Relaxed point defects in Ag2ZnSiTe4 (I-4)

Each is one defect in a periodic cell, named by the atoms that it adds and removes. Nearby atoms may have rearranged, and its site needn't be the most stable one. Unless it was free, the lattice is the bulk crystal's, which may come from another functional.

Sb in place of one Te atom (Ag24SbSi12Te47Zn12, charge -1), relaxed in r2SCAN:
96
Lattice="-9.5071 -9.5071 -5.9516 -9.5071 9.5071 5.9516 -6.3381 6.3381 -11.9031" pbc="T T T"
Te -14.091 -1.642 -16.337
Ag -15.849 -0.013 -14.843
Te -14.213 -4.584 -13.433
Te -20.526 1.743 -13.415
Te -14.171 1.743 -13.408
Ag -12.683 -6.306 -11.909
Ag -18.973 0 -11.906
Ag -12.693 -0.01 -11.871
Zn -15.856 3.119 -11.893
Zn -22.169 3.164 -11.907
Zn -9.494 3.171 -11.896
Ag -12.692 6.324 -11.902
Zn -15.782 -3.103 -11.823
Te -10.938 -4.797 -10.366
Sb -14.33 -1.539 -10.426
Te -17.266 1.521 -10.358
Te -10.912 1.522 -10.397
Te -20.761 4.817 -10.395
Te -14.435 4.796 -10.389
Te -8.09 4.832 -10.394
Te -17.252 7.859 -10.4
Te -10.94 7.852 -10.401
Si -15.779 -0.062 -8.981
Ag -12.733 -3.134 -8.948
Si -9.509 0.002 -8.92
Ag -12.686 3.136 -8.911
Ag -19.013 3.167 -8.932
Ag -6.339 3.17 -8.935
Si -22.185 6.329 -8.922
Si -15.842 6.329 -8.93
Si -9.515 6.348 -8.922
Ag -19.01 9.511 -8.937
Ag -12.675 9.505 -8.928
Te -11.026 -7.751 -7.468
Te -17.362 -1.397 -7.466
Te -11.016 -1.415 -7.452
Te -14.345 1.416 -7.459
Te -7.981 1.426 -7.47
Te -17.366 4.922 -7.457
Te -11.03 4.907 -7.468
Te -14.322 7.749 -7.465
Te -7.983 7.719 -7.456
Te -20.66 7.764 -7.486
Te -17.361 11.26 -7.468
Ag -9.503 -9.496 -5.953
Zn -19.002 -0.009 -5.968
Zn -12.688 0.014 -5.98
Zn -6.327 0.016 -5.958
Zn -19.034 6.341 -5.963
Zn -12.659 6.337 -5.953
Ag -9.509 -3.175 -5.938
Ag -15.841 3.166 -5.948
Ag -9.516 3.155 -5.94
Ag -15.854 9.499 -5.95
Te -14.092 -1.652 -4.453
Te -7.754 -1.628 -4.456
Te -7.751 4.674 -4.452
Te -11.26 -4.704 -4.428
Te -17.598 1.645 -4.441
Te -11.271 1.639 -4.431
Te -4.914 1.658 -4.436
Te -14.092 4.7 -4.435
Te -17.606 7.981 -4.438
Te -11.24 7.989 -4.441
Te -14.09 11.021 -4.45
Si -12.678 -3.169 -2.98
Si -6.354 -3.155 -2.976
Ag -15.842 -0.005 -2.986
Ag -9.511 -0.001 -2.973
Ag -3.18 0.003 -2.966
Si -19.014 3.173 -2.986
Si -12.672 3.174 -2.975
Si -6.346 3.174 -2.973
Ag -15.852 6.344 -2.969
Ag -9.468 6.343 -2.97
Si -12.663 9.509 -2.98
Te -11.144 -1.769 -1.517
Te -4.818 -1.758 -1.508
Te -14.19 1.748 -1.516
Te -7.859 1.742 -1.511
Te -17.494 4.582 -1.51
Te -11.147 4.593 -1.518
Te -4.821 4.573 -1.503
Te -14.189 8.095 -1.515
Te -11.163 10.93 -1.504
Ag -12.665 -0.011 -0.006
Zn -15.839 3.163 -0.001
Zn -9.494 3.173 -0.009
Zn -3.177 3.16 0.001
Ag -12.675 6.338 0.003
Ag -6.349 6.35 -0.026
Te -14.436 4.826 1.513
Te -8.085 4.822 1.512
Te -10.927 7.867 1.517
Si -9.505 6.341 2.972
Te -7.982 7.753 4.439

Sb in place of one Te atom (Ag24SbSi12Te47Zn12, charge +1), relaxed in r2SCAN:
96
Lattice="-9.5071 -9.5071 -5.9516 -9.5071 9.5071 5.9516 -6.3381 6.3381 -11.9031" pbc="T T T"
Te -14.111 -1.643 -16.334
Ag -15.875 -0.012 -14.875
Te -14.236 -4.582 -13.415
Te -20.536 1.744 -13.407
Te -14.223 1.708 -13.376
Zn -15.866 3.149 -11.862
Zn -9.493 3.201 -11.927
Ag -19.017 6.327 -11.898
Ag -12.691 6.343 -11.884
Zn -15.81 -3.145 -11.801
Ag -12.684 -0.021 -11.838
Te -10.918 -4.832 -10.401
Sb -14.361 -1.53 -10.365
Te -17.26 1.48 -10.375
Te -10.921 1.56 -10.408
Te -20.776 4.82 -10.384
Te -14.433 4.813 -10.384
Te -8.085 4.834 -10.394
Te -17.272 7.856 -10.388
Te -10.931 7.887 -10.41
Ag -12.626 -3.15 -8.954
Si -9.504 0.016 -8.968
Ag -19.008 3.152 -8.953
Si -15.815 -0.013 -8.89
Ag -12.698 3.164 -8.907
Ag -6.353 3.166 -8.931
Si -22.208 6.328 -8.92
Si -15.847 6.339 -8.921
Si -9.498 6.358 -8.934
Ag -19.022 9.503 -8.92
Ag -12.681 9.505 -8.917
Te -11.04 -7.749 -7.464
Te -11.061 -1.375 -7.484
Te -8.008 1.413 -7.468
Te -17.377 4.912 -7.478
Te -11.038 4.937 -7.486
Te -20.679 7.755 -7.466
Te -14.326 7.753 -7.459
Te -17.37 11.26 -7.469
Te -17.375 -1.407 -7.431
Te -14.353 1.459 -7.413
Te -7.976 7.748 -7.44
Ag -9.509 -9.495 -5.951
Zn -12.683 -6.3 -5.989
Ag -9.556 -3.147 -5.98
Zn -6.351 -0.006 -5.954
Ag -9.543 3.165 -5.98
Zn -19.014 6.342 -5.97
Ag -15.852 9.51 -5.96
Zn -12.71 0.043 -5.923
Ag -15.875 3.204 -5.909
Zn -12.676 6.337 -5.944
Ag -9.521 9.5 -5.95
Zn -12.675 12.677 -5.946
Te -4.929 1.659 -4.458
Te -7.811 4.687 -4.465
Te -11.261 -4.688 -4.438
Te -14.097 -1.652 -4.433
Te -7.788 -1.658 -4.44
Te -17.601 1.637 -4.428
Te -11.252 1.657 -4.411
Te -14.1 4.706 -4.415
Te -17.594 7.981 -4.448
Te -11.261 7.983 -4.425
Te -14.103 11.028 -4.443
Si -12.676 -3.169 -2.962
Si -6.354 -3.191 -2.963
Ag -15.847 0.001 -2.961
Ag -3.189 0.012 -2.968
Si -19.009 3.158 -2.971
Si -12.687 3.178 -2.954
Si -6.372 3.181 -3.021
Ag -15.856 6.346 -2.954
Ag -9.5 6.356 -2.953
Si -12.68 9.516 -2.975
Ag -9.504 0.009 -2.947
Te -4.847 4.659 -1.586
Te -11.146 -1.762 -1.497
Te -4.844 -1.742 -1.515
Te -14.202 1.75 -1.496
Te -7.841 1.774 -1.497
Te -17.51 4.596 -1.503
Te -11.155 4.599 -1.506
Te -14.198 8.098 -1.507
Te -11.152 10.932 -1.521
Zn -15.86 3.165 0.01
Zn -9.516 3.173 0.008
Ag -12.688 6.343 0.004
Ag -6.361 6.34 0.021
Zn -9.537 9.507 0.023
Ag -12.69 12.69 -0.039
Te -14.435 4.816 1.517
Te -8.094 4.812 1.528
Te -10.947 7.86 1.529
Si -9.506 6.351 2.986
Te -7.986 7.761 4.448

Sb in place of one Te atom (Ag24SbSi12Te47Zn12, atomic moments summing to 0.6 μB), relaxed in r2SCAN:
96
Lattice="-9.5071 -9.5071 -5.9516 -9.5071 9.5071 5.9516 -6.3381 6.3381 -11.9031" pbc="T T T"
Te -14.102 -1.643 -16.337
Ag -15.868 -0.017 -14.862
Te -14.222 -4.588 -13.426
Te -20.534 1.747 -13.414
Te -14.206 1.714 -13.381
Ag -19.012 0.001 -11.901
Ag -12.653 -0.021 -11.858
Zn -15.862 3.144 -11.88
Zn -22.177 3.166 -11.907
Zn -9.491 3.191 -11.915
Ag -19.01 6.328 -11.902
Ag -12.69 6.333 -11.893
Zn -15.82 -3.131 -11.845
Te -10.919 -4.826 -10.4
Sb -14.369 -1.543 -10.404
Te -17.266 1.506 -10.373
Te -10.911 1.55 -10.386
Te -20.771 4.818 -10.393
Te -14.436 4.809 -10.387
Te -8.084 4.83 -10.386
Te -17.261 7.859 -10.396
Te -10.935 7.875 -10.414
Ag -12.65 -3.144 -8.943
Si -15.814 -0.022 -8.929
Si -9.504 0.006 -8.934
Ag -19.016 3.168 -8.936
Ag -12.695 3.164 -8.901
Ag -6.344 3.159 -8.929
Si -22.199 6.325 -8.927
Si -15.844 6.338 -8.927
Si -9.51 6.357 -8.935
Ag -19.011 9.506 -8.926
Ag -12.677 9.503 -8.921
Te -11.033 -7.751 -7.465
Te -17.369 -1.406 -7.453
Te -11.036 -1.394 -7.454
Te -7.989 1.409 -7.458
Te -17.367 4.918 -7.471
Te -11.031 4.929 -7.476
Te -20.663 7.745 -7.478
Te -7.994 7.741 -7.453
Te -14.323 7.751 -7.462
Te -17.363 11.261 -7.466
Te -14.353 1.443 -7.434
Ag -9.507 -9.5 -5.952
Zn -12.683 -6.313 -5.979
Ag -9.536 -3.171 -5.952
Ag -9.533 3.156 -5.965
Zn -19.011 6.337 -5.964
Ag -15.847 9.505 -5.955
Zn -12.7 0.033 -5.945
Zn -6.338 -0.012 -5.941
Ag -15.861 3.189 -5.923
Zn -12.667 6.338 -5.949
Te -7.783 4.683 -4.467
Te -11.267 -4.698 -4.429
Te -7.771 -1.663 -4.43
Te -14.097 -1.648 -4.442
Te -17.6 1.642 -4.433
Te -11.261 1.651 -4.419
Te -4.924 1.654 -4.442
Te -14.093 4.704 -4.427
Te -17.599 7.984 -4.441
Te -11.254 7.986 -4.432
Te -14.094 11.025 -4.446
Si -12.68 -3.167 -2.972
Si -6.347 -3.192 -2.961
Ag -15.846 -0.002 -2.972
Ag -9.507 0.004 -2.961
Ag -3.18 0 -2.969
Si -19.011 3.165 -2.976
Si -12.681 3.177 -2.965
Si -6.36 3.182 -3.004
Ag -15.853 6.343 -2.963
Ag -9.491 6.344 -2.967
Si -12.674 9.51 -2.977
Te -4.835 4.633 -1.557
Te -11.15 -1.764 -1.508
Te -4.833 -1.754 -1.511
Te -14.196 1.746 -1.508
Te -7.845 1.762 -1.507
Te -17.501 4.587 -1.507
Te -11.153 4.594 -1.511
Te -14.194 8.092 -1.509
Te -11.154 10.925 -1.515
Zn -15.849 3.161 0
Zn -9.505 3.172 -0.004
Ag -12.683 6.336 0.005
Ag -6.359 6.345 0.009
Zn -9.514 9.503 0.006
Ag -12.688 12.686 -0.025
Te -14.433 4.812 1.516
Te -8.09 4.812 1.522
Te -10.934 7.859 1.519
Si -9.505 6.343 2.977
Te -7.986 7.756 4.441

Pd in place of one Ag atom (Ag11PdSi6Te24Zn6, charge +1, atomic moments summing to 1.5 μB), relaxed in r2SCAN:
48
Lattice="-9.5071 3.169 -5.9516 -3.169 9.5071 5.9516 3.169 9.5071 -5.9516" pbc="T T T"
Pd -6.344 12.664 -11.845
Ag -6.367 9.544 -8.978
Si -3.186 12.658 -8.928
Te -7.974 7.788 -7.488
Te -4.72 11.245 -7.471
Te -7.973 14.103 -7.476
Zn -6.324 6.367 -5.966
Ag -3.182 9.496 -5.965
Ag -9.485 15.856 -5.964
Ag -9.502 9.498 -5.949
Zn -6.358 12.674 -5.943
Zn 0.006 12.663 -5.924
Zn -6.344 19.031 -5.923
Te -7.766 4.655 -4.541
Te 1.424 8.009 -4.545
Te -4.92 14.321 -4.453
Te -4.926 7.992 -4.433
Te -7.779 11.03 -4.42
Te -1.428 11.016 -4.447
Te -7.758 17.371 -4.431
Ag -9.492 6.299 -3.027
Ag -3.18 6.34 -2.972
Si -6.353 9.505 -2.971
Si 0.01 9.517 -2.989
Ag -9.54 12.661 -2.965
Ag -3.19 12.663 -2.982
Si -6.337 15.832 -2.984
Si -0.032 15.864 -2.959
Ag -3.163 19.014 -2.957
Te -4.811 4.576 -1.522
Te -7.903 8.078 -1.536
Te -1.498 8.074 -1.539
Te -4.821 10.918 -1.506
Te -7.868 14.421 -1.526
Te -1.533 14.404 -1.525
Te -4.822 17.257 -1.513
Te -1.453 1.659 -1.444
Te -11.218 11.009 -1.436
Ag -6.342 6.346 -0.015
Zn -3.151 9.5 -0.018
Ag -6.337 12.688 -0.015
Zn -3.193 15.801 -0.005
Te -1.749 4.84 1.53
Te -4.587 7.872 1.497
Te -8.066 11.164 1.524
Te -1.728 11.151 1.49
Te -4.598 14.166 1.544
Si -3.14 12.648 2.984

Pd in place of one Ag atom (Ag11PdSi6Te24Zn6, atomic moments summing to 0.7 μB), relaxed in r2SCAN:
48
Lattice="-9.5071 3.169 -5.9516 -3.169 9.5071 5.9516 3.169 9.5071 -5.9516" pbc="T T T"
Pd -6.335 12.652 -11.873
Ag -6.375 9.561 -8.976
Te -7.978 7.782 -7.491
Te -4.7 11.259 -7.48
Te -7.985 14.093 -7.48
Zn -6.35 6.344 -5.963
Ag -3.178 9.501 -5.96
Zn 0.006 12.648 -5.954
Zn -6.358 12.671 -5.96
Ag -9.486 15.856 -5.966
Ag -9.502 9.493 -5.935
Te -7.801 4.664 -4.531
Te 1.427 8.05 -4.541
Te -4.927 14.325 -4.456
Te -4.929 7.979 -4.438
Te -7.767 11.03 -4.424
Te -1.43 11.022 -4.44
Te -7.756 17.383 -4.438
Si -6.354 3.17 -3.011
Ag -9.49 6.31 -3.01
Ag -3.181 6.334 -2.959
Si -6.349 9.498 -2.977
Si -0.005 9.499 -2.991
Ag -9.54 12.665 -2.96
Ag -3.182 12.674 -2.976
Si -6.341 15.842 -2.99
Ag -3.15 19.022 -2.948
Te -4.826 4.571 -1.514
Te -7.885 8.082 -1.53
Te -1.513 8.072 -1.515
Te -4.825 10.92 -1.511
Te -11.208 10.979 -1.458
Te -7.868 14.429 -1.529
Te -1.524 14.419 -1.523
Te -4.816 17.254 -1.51
Te -1.457 1.666 -1.407
Ag -6.339 6.355 -0.007
Zn -9.518 9.533 -0.01
Zn -3.168 9.497 -0.008
Ag -6.337 12.692 -0.008
Zn -3.17 15.82 0.011
Te -1.754 4.805 1.513
Te -4.577 7.856 1.518
Te -8.063 11.149 1.522
Te -1.74 11.158 1.491
Te -4.589 14.17 1.547
Si -3.158 6.339 2.987
Si -3.156 12.636 2.998

Pd in place of one Ag atom (Ag23PdSi12Te48Zn12, charge -1), relaxed in r2SCAN:
96
Lattice="-9.5071 -9.5071 -5.9516 -9.5071 9.5071 5.9516 -6.3381 6.3381 -11.9031" pbc="T T T"
Te -14.195 -1.563 -16.277
Pd -15.846 -0.004 -14.864
Te -14.272 1.647 -13.483
Te -14.195 -4.568 -13.418
Te -20.52 1.751 -13.414
Zn -15.877 -3.133 -11.941
Ag -12.69 0.012 -11.929
Zn -15.811 3.12 -11.95
Zn -22.17 3.168 -11.909
Zn -9.505 3.183 -11.905
Ag -12.665 6.337 -11.886
Ag -25.316 6.355 -11.883
Te -10.925 -4.814 -10.404
Te -14.422 -1.528 -10.39
Te -17.269 1.527 -10.394
Te -10.931 1.522 -10.406
Te -20.775 4.83 -10.388
Te -14.431 4.8 -10.403
Te -8.087 4.826 -10.392
Te -17.265 7.862 -10.399
Te -10.909 7.866 -10.397
Si -22.227 6.379 -8.966
Ag -12.674 -3.169 -8.925
Si -15.844 0.002 -8.945
Si -9.515 0.006 -8.934
Ag -19.022 3.17 -8.936
Ag -12.664 3.18 -8.925
Ag -6.337 3.179 -8.924
Si -15.837 6.334 -8.945
Si -9.463 6.383 -8.909
Ag -19.021 9.511 -8.926
Ag -12.66 9.504 -8.926
Te -11.024 -7.761 -7.461
Te -17.359 -1.417 -7.466
Te -11.017 -1.422 -7.46
Te -14.317 1.41 -7.474
Te -7.984 1.41 -7.468
Te -17.358 4.918 -7.475
Te -11.005 4.935 -7.471
Te -20.672 7.744 -7.473
Te -14.318 7.749 -7.471
Te -7.908 7.844 -7.529
Te -17.362 11.264 -7.468
Ag -15.835 -3.175 -5.955
Zn -12.668 -0.003 -5.952
Ag -15.84 3.165 -5.954
Ag -9.507 3.169 -5.951
Ag -3.177 3.176 -5.964
Zn -19.012 6.343 -5.968
Zn -12.663 6.334 -5.958
Ag -15.844 9.503 -5.956
Ag -9.481 9.48 -5.968
Zn -12.627 -6.309 -5.919
Ag -9.529 -3.194 -5.929
Zn -6.344 -0.006 -5.937
Te -7.754 4.704 -4.454
Te -11.155 -4.775 -4.371
Te -14.079 -1.659 -4.441
Te -7.761 -1.66 -4.436
Te -17.596 1.648 -4.435
Te -11.255 1.65 -4.427
Te -4.917 1.651 -4.432
Te -14.099 4.699 -4.44
Te -17.594 7.985 -4.434
Te -11.25 7.989 -4.441
Te -14.095 11.031 -4.444
Si -12.635 -3.215 -3.011
Ag -15.835 -0.003 -2.974
Ag -9.502 -0.003 -2.965
Ag -3.177 -0.003 -2.958
Si -19.022 3.171 -2.974
Si -12.69 3.165 -2.972
Si -6.338 3.183 -2.979
Ag -15.85 6.336 -2.96
Ag -9.508 6.333 -2.972
Si -12.679 9.503 -2.983
Si -6.381 -3.208 -2.944
Te -11.149 -1.778 -1.522
Te -4.835 -1.765 -1.516
Te -7.843 1.749 -1.509
Te -14.207 1.757 -1.493
Te -17.498 4.58 -1.515
Te -11.162 4.58 -1.511
Te -4.799 4.572 -1.507
Te -14.195 8.093 -1.504
Te -11.159 10.917 -1.517
Ag -12.667 -0.017 -0.014
Zn -15.894 3.141 0.039
Zn -9.499 3.166 -0.007
Ag -12.693 6.326 0.017
Zn -9.505 9.505 -0.003
Te -14.45 4.813 1.518
Te -8.084 4.812 1.515
Te -10.93 7.86 1.511
Si -9.502 6.34 2.971
Te -7.986 7.753 4.44

One Te vacancy (Ag16Si8Te31Zn8), relaxed in HSE06+D3(BJ):
63
Lattice="-12.4932 0 0 0 -12.4932 0 6.2466 6.2466 11.6659" pbc="T T T"
Zn -9.342 -9.357 0.02
Te -10.664 -4.856 1.341
Te -10.789 -11.025 1.448
Te -4.522 -4.789 1.421
Te -4.549 -10.908 1.466
Te -1.693 -7.721 1.498
Te -7.936 -1.429 1.499
Te -7.896 -7.83 1.575
Te -1.715 -1.536 1.584
Ag 0.121 -9.283 2.906
Si -9.344 -6.305 2.942
Si -3.135 -6.235 2.915
Ag 0.142 -3.274 2.854
Ag -6.188 -3.131 2.854
Si -9.387 0.035 2.949
Si -3.154 0.048 2.887
Ag -6.343 -9.554 3.148
Te -7.851 -4.821 4.305
Te -1.653 -4.79 4.336
Te 1.749 -1.551 4.337
Te -4.722 -1.289 4.327
Te -1.586 1.444 4.294
Te -4.598 -7.671 4.361
Te 1.696 -7.683 4.503
Te -8.218 1.496 4.647
Zn -0.185 -0.361 5.47
Zn -6.3 -6.287 5.81
Zn -0.068 -6.244 5.8
Ag -3.235 -3.059 5.805
Zn -6.373 0.042 5.894
Ag -3.051 3.147 5.89
Ag -9.178 -3.144 6.013
Ag 2.314 2.759 6.556
Te -7.763 -8.019 7.153
Te -4.841 -4.693 7.309
Te 1.387 -4.625 7.28
Te -1.468 -1.564 7.322
Te -4.844 1.636 7.313
Te -1.226 -7.968 7.368
Te -7.667 -1.516 7.551
Ag 2.08 0.926 8.636
Si 0.45 3.005 8.553
Ag -3.081 -6.349 8.728
Ag 3.215 -6.269 8.689
Si -6.2 -3.13 8.746
Si 0.015 -3.081 8.675
Si -6.31 3.123 8.688
Ag -3.1 0.135 8.854
Te 1.573 -1.57 9.938
Te 4.568 1.689 9.984
Te -1.497 -4.47 10.105
Te -1.273 1.81 10.086
Te 4.742 -4.507 10.174
Te -4.717 -1.714 10.196
Te -4.798 4.473 10.168
Te 1.556 4.595 10.191
Ag 6.128 0.065 11.534
Ag -0.012 -6.183 11.611
Zn 3.121 -3.002 11.594
Ag -0.042 -0.109 11.624
Zn -2.991 3.149 11.588
Zn 3.156 3.162 11.657
Ag 6.175 6.195 11.656

Cu in place of one Zn atom (Ag24CuSi12Te48Zn11, charge -1), relaxed in r2SCAN:
96
Lattice="-9.5071 -9.5071 -5.9516 -9.5071 9.5071 5.9516 -6.3381 6.3381 -11.9031" pbc="T T T"
Te -14.098 -1.657 -16.325
Ag -15.885 -0.036 -14.849
Te -14.245 -4.532 -13.37
Te -20.537 1.746 -13.42
Te -14.2 1.736 -13.415
Ag -12.706 -0.028 -11.862
Zn -15.851 3.147 -11.9
Zn -22.176 3.165 -11.904
Zn -9.504 3.176 -11.89
Ag -19.01 6.33 -11.904
Ag -12.684 6.333 -11.903
Ag -6.347 6.337 -11.888
Te -10.943 -4.821 -10.398
Te -14.489 -1.563 -10.441
Te -17.27 1.512 -10.386
Te -10.928 1.514 -10.395
Te -20.764 4.814 -10.395
Te -14.436 4.812 -10.391
Te -8.101 4.823 -10.375
Te -17.264 7.862 -10.39
Te -10.934 7.86 -10.407
Ag -12.708 -3.132 -8.963
Si -15.811 -0.02 -8.955
Si -9.507 0.005 -8.921
Ag -19.016 3.164 -8.933
Ag -12.666 3.177 -8.919
Ag -6.309 3.197 -8.898
Si -22.208 6.298 -8.902
Si -15.847 6.336 -8.926
Si -9.492 6.381 -8.906
Ag -19.027 9.5 -8.915
Ag -12.678 9.501 -8.936
Te -11.03 -7.758 -7.464
Te -17.361 -1.412 -7.479
Te -11.03 -1.421 -7.468
Te -14.322 1.421 -7.468
Te -7.993 1.432 -7.465
Te -17.367 4.918 -7.461
Te -11.018 4.922 -7.468
Te -20.678 7.752 -7.466
Te -14.327 7.754 -7.463
Te -17.371 11.262 -7.465
Te -7.953 7.701 -7.419
Zn -12.677 0.004 -5.963
Zn -6.336 0.014 -5.957
Ag -3.204 3.191 -5.997
Zn -19.031 6.337 -5.96
Zn -12.657 6.336 -5.958
Cu -6.35 6.338 -5.952
Ag -9.486 9.484 -5.988
Ag -9.517 -3.174 -5.949
Ag -15.842 3.162 -5.95
Ag -9.496 3.188 -5.909
Ag -15.857 9.506 -5.947
Te -7.711 4.726 -4.49
Te -11.269 -4.699 -4.438
Te -14.101 -1.647 -4.448
Te -7.756 -1.649 -4.447
Te -17.607 1.648 -4.442
Te -11.266 1.648 -4.437
Te -4.927 1.655 -4.437
Te -14.094 4.697 -4.44
Te -17.607 7.98 -4.438
Te -11.245 7.983 -4.438
Te -14.098 11.027 -4.439
Si -12.683 -3.171 -2.983
Si -6.35 -3.174 -2.971
Ag -15.852 0 -2.978
Ag -9.508 0.002 -2.976
Ag -3.187 0.003 -2.976
Si -19.026 3.174 -2.981
Si -12.681 3.169 -2.974
Si -6.379 3.191 -3.004
Ag -15.853 6.337 -2.968
Ag -9.47 6.302 -3.002
Si -12.671 9.502 -2.985
Te -11.153 -1.761 -1.521
Te -4.824 -1.759 -1.511
Te -14.199 1.747 -1.51
Te -7.859 1.743 -1.512
Te -17.497 4.577 -1.508
Te -11.158 4.588 -1.518
Te -4.826 4.586 -1.538
Te -14.198 8.093 -1.515
Te -11.164 10.922 -1.513
Zn -15.857 3.146 0.016
Zn -9.504 3.163 -0.012
Zn -3.19 3.176 -0.021
Ag -12.686 6.334 0.001
Ag -6.341 6.334 -0.016
Zn -9.502 9.499 -0.018
Te -14.437 4.814 1.514
Te -8.095 4.818 1.509
Te -10.93 7.863 1.51
Si -9.509 6.34 2.974
Te -7.991 7.754 4.442

Cu in place of one Zn atom (Ag24CuSi12Te48Zn11, atomic moments summing to 0.7 μB), relaxed in r2SCAN:
96
Lattice="-9.5071 -9.5071 -5.9516 -9.5071 9.5071 5.9516 -6.3381 6.3381 -11.9031" pbc="T T T"
Te -14.107 -1.655 -16.33
Ag -15.881 -0.027 -14.856
Te -14.243 -4.537 -13.37
Te -20.541 1.741 -13.415
Te -14.202 1.738 -13.419
Ag -12.71 -0.02 -11.868
Zn -15.85 3.147 -11.896
Zn -9.503 3.172 -11.901
Ag -19.012 6.328 -11.901
Ag -12.682 6.334 -11.896
Ag -6.345 6.333 -11.897
Te -10.947 -4.819 -10.398
Te -14.48 -1.563 -10.44
Te -17.277 1.51 -10.39
Te -10.938 1.521 -10.402
Te -20.771 4.816 -10.391
Te -14.434 4.812 -10.387
Te -8.089 4.815 -10.375
Te -17.269 7.859 -10.387
Te -10.926 7.858 -10.398
Ag -12.709 -3.142 -8.958
Si -15.83 -0.019 -8.952
Si -9.518 0.003 -8.932
Ag -19.02 3.167 -8.932
Ag -12.671 3.175 -8.917
Ag -6.309 3.185 -8.9
Si -22.207 6.312 -8.906
Si -15.849 6.337 -8.923
Si -9.489 6.364 -8.905
Ag -19.028 9.5 -8.916
Ag -12.676 9.499 -8.935
Te -11.035 -7.763 -7.466
Te -17.368 -1.421 -7.479
Te -11.041 -1.429 -7.473
Te -14.323 1.412 -7.47
Te -8 1.427 -7.465
Te -17.368 4.914 -7.463
Te -11.018 4.918 -7.463
Te -20.68 7.755 -7.46
Te -14.322 7.754 -7.461
Te -17.37 11.258 -7.467
Te -7.953 7.717 -7.417
Zn -12.682 -0.005 -5.954
Zn -6.336 0.007 -5.96
Ag -3.202 3.193 -5.998
Zn -19.025 6.333 -5.96
Zn -12.661 6.336 -5.952
Cu -6.348 6.337 -5.951
Ag -15.852 9.506 -5.951
Ag -9.494 9.486 -5.985
Zn -12.674 12.675 -5.952
Ag -9.521 -3.175 -5.948
Ag -15.841 3.162 -5.949
Ag -9.5 3.183 -5.909
Te -7.719 4.73 -4.491
Te -11.271 -4.703 -4.436
Te -14.106 -1.654 -4.443
Te -7.763 -1.647 -4.45
Te -17.605 1.648 -4.443
Te -11.262 1.641 -4.435
Te -4.924 1.652 -4.445
Te -14.096 4.693 -4.439
Te -17.605 7.984 -4.44
Te -11.248 7.989 -4.434
Te -14.1 11.03 -4.434
Si -12.686 -3.172 -2.974
Si -6.347 -3.172 -2.976
Ag -15.853 0.002 -2.975
Ag -9.504 0 -2.966
Ag -3.186 0.001 -2.978
Si -19.029 3.166 -2.982
Si -12.681 3.169 -2.973
Si -6.375 3.179 -3.007
Ag -15.853 6.338 -2.97
Ag -9.48 6.305 -3
Si -12.673 9.508 -2.974
Te -11.153 -1.762 -1.515
Te -4.825 -1.753 -1.513
Te -14.198 1.745 -1.508
Te -7.858 1.744 -1.507
Te -17.505 4.582 -1.512
Te -11.153 4.589 -1.518
Te -4.836 4.59 -1.538
Te -14.197 8.087 -1.515
Te -11.157 10.927 -1.507
Zn -15.858 3.153 0.007
Zn -9.507 3.162 -0.003
Zn -3.188 3.171 -0.025
Ag -12.683 6.332 0.001
Ag -6.35 6.335 -0.009
Zn -9.504 9.499 -0.011
Te -14.435 4.812 1.511
Te -8.093 4.814 1.515
Te -10.931 7.86 1.51
Si -9.51 6.339 2.974
Te -7.989 7.754 4.439
